Relaxed structures from a DFT study of the asymmetric 39° grain boundary (2 -1 2)/(3 -7 14) in C11b MoSi2

They can include metastable forms and reference structures, such as a clean host or a free molecule. Learned potentials proposed many of the starting structures, and made any amorphous part.

A form of the boundary (92 Mo and 184 Si atoms), relaxed in r2SCAN:
276
Lattice="10.1059 0 0.0014 2.0002 11.8016 -0.0063 -4.8869 -0.3118 31.655" pbc="T T T"
Mo 8.085 2.945 0.014
Si 8.069 5.545 0.235
Si 4.01 11.447 0.229
Si 2.029 2.261 0.443
Si 8.08 8.172 0.429
Mo 2.011 4.853 0.675
Mo 8.062 10.766 0.674
Si 6.048 1.554 0.907
Si 1.993 7.455 0.906
Si 6.074 4.168 1.128
Si 2.011 10.078 1.111
Mo -0.004 0.87 1.348
Mo 6.051 6.772 1.327
Si 10.095 3.455 1.591
Si 6.025 9.375 1.553
Si 4.052 0.186 1.8
Si 10.113 6.085 1.79
Mo 4.042 2.771 2.02
Mo 10.088 8.692 2.008
Si 4.015 5.374 2.215
Si 10.074 11.275 2.26
Si 4.037 7.993 2.439
Si 8.102 2.084 2.489
Mo 8.086 4.679 2.675
Mo 4.011 10.589 2.675
Si 2.011 1.38 2.913
Si 8.073 7.297 2.897
Si 8.061 9.893 3.127
Si 2.041 3.987 3.161
Mo 6.065 0.704 3.375
Mo 2.017 6.574 3.351
Si 6.049 3.281 3.611
Si 1.992 9.163 3.595
Si -0.001 -0.006 3.846
Si 6.073 5.903 3.765
Mo 6.04 8.524 3.98
Mo 0 2.567 4.083
Si 10.116 5.185 4.271
Si 6.004 11.106 4.292
Si 10.082 7.808 4.512
Si 4.058 1.901 4.579
Mo 4.046 4.517 4.658
Mo 10.044 10.381 4.726
Si 4.033 7.115 4.894
Si 8.07 1.206 4.999
Si 8.089 3.805 5.131
Si 4.006 9.705 5.151
Mo 2.005 0.498 5.312
Mo 8.092 6.431 5.253
Si 8.04 9.009 5.642
Si 2.012 3.012 5.697
Si 8.054 11.573 5.68
Si 2.043 5.712 5.922
Mo 2.025 8.249 5.946
Mo 6.101 2.456 6.129
Si 1.906 10.77 6.234
Si 6.174 5.082 6.263
Si 6.126 7.608 6.289
Si -0.03 1.641 6.61
Mo -0.09 4.292 6.677
Mo 5.939 10.256 6.755
Si 10.044 6.788 6.907
Si 4.125 3.807 6.956
Mo 4.248 6.312 7.3
Si 9.65 10.47 7.456
Si 7.854 3.651 7.638
Si 3.893 11.502 7.64
Si 3.611 8.894 7.743
Si 5.609 0.091 7.88
Mo 3.54 1.602 7.947
Si 1.61 3.368 8.22
Mo 7.699 6.342 8.206
Si 5.779 8.218 8.501
Si 7.704 1.305 8.625
Mo 1.569 11.596 8.59
Si 5.536 2.916 8.818
Si 1.692 6.337 9.104
Si 9.635 7.819 9.062
Mo 3.553 4.582 9.184
Mo 7.723 9.609 9.255
Si 5.69 11.164 9.396
Si 1.545 1.143 9.516
Mo -0.473 2.76 9.618
Si 5.621 5.988 9.782
Si 7.722 4.472 9.879
Si 1.725 9.361 9.928
Mo 3.668 7.695 9.998
Si 9.722 10.948 10.157
Mo 5.638 0.829 10.252
Si 3.576 2.423 10.425
Si 1.516 4.168 10.568
Mo -0.425 5.814 10.692
Si 7.668 7.424 10.663
Si 5.632 9.093 10.849
Mo 3.613 10.745 10.985
Si -0.422 0.596 11.059
Si 7.653 2.204 11.175
Mo 5.662 3.846 11.266
Si 3.611 5.527 11.47
Si 1.606 7.188 11.525
Mo 9.712 8.812 11.557
Si 7.681 10.439 11.688
Si 3.61 0.3 11.87
Mo 1.579 1.958 11.991
Si -0.443 3.607 12.058
Si 7.649 5.277 12.232
Mo 5.639 6.907 12.29
Si 3.622 8.57 12.397
Si 1.577 10.191 12.484
Mo 7.657 0.047 12.628
Si 5.654 1.697 12.744
Si 3.59 3.339 12.884
Mo 1.59 4.998 13.023
Si -0.414 6.647 13.063
Si 7.656 8.295 13.183
Mo 5.644 9.942 13.304
Si 3.597 11.581 13.383
Si -0.441 1.434 13.548
Mo 7.646 3.086 13.653
Si 5.641 4.744 13.746
Si 3.601 6.392 13.887
Mo 1.59 8.04 13.985
Si -0.416 9.683 14.058
Si 7.639 11.326 14.205
Mo 3.619 1.175 14.317
Si 1.596 2.83 14.433
Si -0.444 4.475 14.552
Mo 7.653 6.132 14.653
Si 5.645 7.782 14.741
Si 3.599 9.427 14.878
Mo 1.581 11.072 14.985
Si 7.67 0.919 15.092
Si 5.625 2.562 15.226
Mo 3.615 4.214 15.33
Si 1.598 5.872 15.436
Si -0.439 7.516 15.553
Mo 7.655 9.164 15.647
Si 5.638 10.818 15.762
Si 1.585 0.654 15.893
Mo -0.432 2.308 16.009
Si 7.662 3.956 16.102
Si 5.625 5.6 16.22
Mo 3.608 7.258 16.326
Si 1.598 8.91 16.429
Si -0.446 10.553 16.563
Mo 5.643 0.4 16.67
Si 3.624 2.045 16.777
Si 1.578 3.69 16.915
Mo -0.429 5.34 17.003
Si 7.668 6.998 17.103
Si 5.627 8.642 17.223
Mo 3.605 10.297 17.339
Si -0.416 0.146 17.45
Si 7.639 1.789 17.597
Mo 5.633 3.432 17.671
Si 3.623 5.08 17.769
Si 1.583 6.728 17.91
Mo -0.423 8.386 18.003
Si 7.664 10.038 18.107
Si 3.627 -0.108 18.273
Mo 1.58 1.531 18.352
Si -0.433 3.177 18.473
Si 7.638 4.825 18.593
Mo 5.634 6.474 18.632
Si 3.634 8.133 18.771
Si 1.57 9.775 18.911
Mo -0.433 11.425 19.027
Si 5.646 1.281 19.171
Si 3.601 2.902 19.259
Mo 1.585 4.566 19.365
Si -0.426 6.196 19.423
Si 7.666 7.866 19.598
Mo 5.644 9.515 19.664
Si 3.614 11.172 19.785
Si -0.457 1.033 19.968
Mo -2.489 2.66 20.099
Si 5.617 4.284 20.131
Si 3.612 5.946 20.186
Mo 1.561 7.627 20.39
Si -0.429 9.268 20.481
Si 7.645 10.877 20.597
Mo 3.611 0.728 20.67
Si 1.592 2.379 20.807
Si -0.444 4.049 20.992
Mo 7.649 5.658 20.963
Si 5.707 7.304 21.087
Si 3.647 9.049 21.231
Mo 1.586 10.644 21.403
Si -2.499 0.524 21.498
Si 5.498 2.111 21.727
Mo 3.555 3.777 21.657
Si -0.499 7 21.777
Si 1.603 5.484 21.873
Mo 7.697 8.712 22.038
Si 5.679 10.329 22.139
Si 1.533 0.308 22.26
Mo -0.5 1.863 22.4
Mo 3.671 6.89 22.472
Si -2.411 3.653 22.593
Si 5.532 5.135 22.552
Si 1.687 8.556 22.837
Si -0.48 10.168 23.031
Mo 5.654 -0.124 23.066
Si 1.444 3.254 23.154
Mo -0.476 5.13 23.449
Si 5.613 8.104 23.436
Mo 3.684 9.87 23.708
Si 1.614 11.381 23.775
Si 3.612 2.579 23.912
Si 3.33 -0.03 24.016
Si -0.63 7.821 24.018
Si -2.427 1.002 24.2
Mo 2.975 5.161 24.355
Si -2.821 4.684 24.748
Si 3.098 7.665 24.699
Mo 1.284 1.217 24.901
Mo 7.314 7.181 24.978
Si 7.254 9.831 25.046
Si 5.317 0.703 25.421
Si 1.097 3.865 25.366
Si 1.05 6.39 25.393
Mo 1.122 9.016 25.526
Mo 5.198 3.224 25.709
Si 5.181 5.761 25.733
Si -0.831 -0.101 25.976
Si -0.817 2.463 26.013
Si 5.211 8.46 25.958
Mo 5.219 10.975 26.344
Mo -0.868 5.042 26.402
Si 3.217 1.767 26.504
Si -0.865 7.667 26.524
Si -0.847 10.266 26.657
Si 3.19 4.357 26.762
Mo -2.82 1.091 26.93
Mo 3.177 6.955 26.997
Si -2.858 3.665 27.143
Si 3.166 9.571 27.077
Si 1.22 0.366 27.364
Si -2.892 6.287 27.384
Mo 7.224 8.905 27.572
Mo 1.184 2.948 27.676
Si 7.225 11.478 27.81
Si 1.151 5.569 27.89
Si 1.174 8.191 28.044
Si 5.232 2.309 28.061
Mo 5.207 4.898 28.305
Mo 1.158 10.768 28.281
Si -0.838 1.58 28.529
Si 5.182 7.485 28.495
Si 5.212 10.093 28.742
Si -0.85 4.175 28.759
Mo 3.212 0.883 28.98
Mo -0.863 6.793 28.981
Si 3.187 3.48 29.217
Si -0.879 9.388 29.166
Si -2.851 0.197 29.395
Si 3.208 6.098 29.44
Mo -2.864 2.78 29.648
Mo 3.181 8.701 29.636
Si -2.89 5.387 29.865
Si 3.171 11.287 29.855
Si 1.198 2.097 30.103
Si -2.872 8.017 30.065
Mo 1.172 4.701 30.328
Mo 7.228 10.603 30.307
Si 5.213 1.395 30.545
Si 1.15 7.304 30.528
Si 5.231 4.018 30.749
Si 1.175 9.919 30.749
Mo -0.839 0.707 30.981
Mo 5.213 6.62 30.98
Si -0.856 3.3 31.226
Si 5.194 9.211 31.212
Si 3.214 0.025 31.426
Si -0.846 5.927 31.42
Mo -0.861 8.527 31.642
